Relaxed point defects in Sb8Se3S9 (P-1)

Each is one defect in a periodic cell, named by the atoms that it adds and removes. Nearby atoms may have rearranged, and its site needn't be the most stable one. Unless it was free, the lattice is the bulk crystal's, which may come from another functional.

One Sb vacancy (S36Sb31Se12, net moment 1 μB), relaxed in r2SCAN+rVV10:
79
Lattice="3.897 -0.0726 11.6005 7.7452 11.2952 0.0063 -0.0019 22.5891 0.0114" pbc="T T T"
Sb 6.839 29.767 0.108
Sb 6.731 18.514 0.204
Sb 2.95 7.584 0.345
Sb 2.959 18.909 0.394
S 2.958 12.595 0.496
S 2.933 23.986 0.594
Se 6.749 12.719 0.67
Se 6.93 24.171 0.773
S 1.139 17.434 1.211
S 0.956 6.291 1.435
S 4.792 17.505 1.448
S 4.901 28.874 1.478
Sb 4.945 22.44 1.701
Sb 4.937 10.716 1.776
Sb 1.063 22.065 1.778
Sb 0.971 10.635 1.892
S 3.018 20.425 2.342
S 2.935 8.962 2.455
Se 6.88 8.976 2.454
Se 6.724 20.346 2.492
Se 8.764 14.738 3.35
Se 8.797 26.044 3.318
S 4.86 14.809 3.462
S 4.852 26.094 3.468
Sb 2.974 5.239 4.129
Sb 2.957 16.543 4.096
Sb 6.823 16.598 4.125
Sb 6.809 27.901 4.151
S 2.966 11.951 4.425
S 6.784 11.98 4.389
S 2.943 23.244 4.41
S 6.824 23.298 4.445
S 4.908 7.019 5.285
S 8.744 18.277 5.287
S 4.924 18.373 5.291
S 8.708 29.61 5.258
Sb 8.739 13.157 5.495
Sb 4.889 13.265 5.462
Sb 4.905 24.598 5.485
Sb 8.756 24.558 5.502
Sb 2.959 20.691 6.068
Sb 6.797 9.267 6.157
Sb 2.958 9.468 6.162
Sb 6.833 20.559 6.218
S 6.805 15.543 6.344
S 6.814 26.775 6.336
S 2.948 4.272 6.396
S 2.951 15.601 6.379
S 8.753 10.601 7.169
S 4.885 21.865 7.216
S 4.899 10.626 7.268
S 8.773 21.919 7.298
Sb 4.891 6.018 7.548
Sb 4.895 17.308 7.503
Sb 8.747 17.266 7.526
Sb 8.766 28.612 7.545
S 6.818 7.793 8.202
S 6.841 19.033 8.235
Se 2.938 7.811 8.287
Se 2.923 19.146 8.255
Se 5.238 13.7 9.081
Se 4.856 24.788 9.14
S 8.786 13.31 9.201
S 8.762 24.786 9.289
Sb 10.726 11.679 9.848
Sb 6.839 22.971 9.93
Sb 6.915 11.299 9.951
Sb 10.544 23.099 10.016
S 6.151 15.353 10.092
S 6.782 4.967 10.165
S 10.456 27.619 10.173
S 10.744 16.257 10.266
Se 4.941 21.063 10.942
Se 4.887 9.722 11.01
S 8.903 21.367 10.99
S 8.753 9.701 11.072
Sb 4.878 3.792 11.321
Sb 8.361 14.412 11.348
Sb 8.716 26.377 11.333
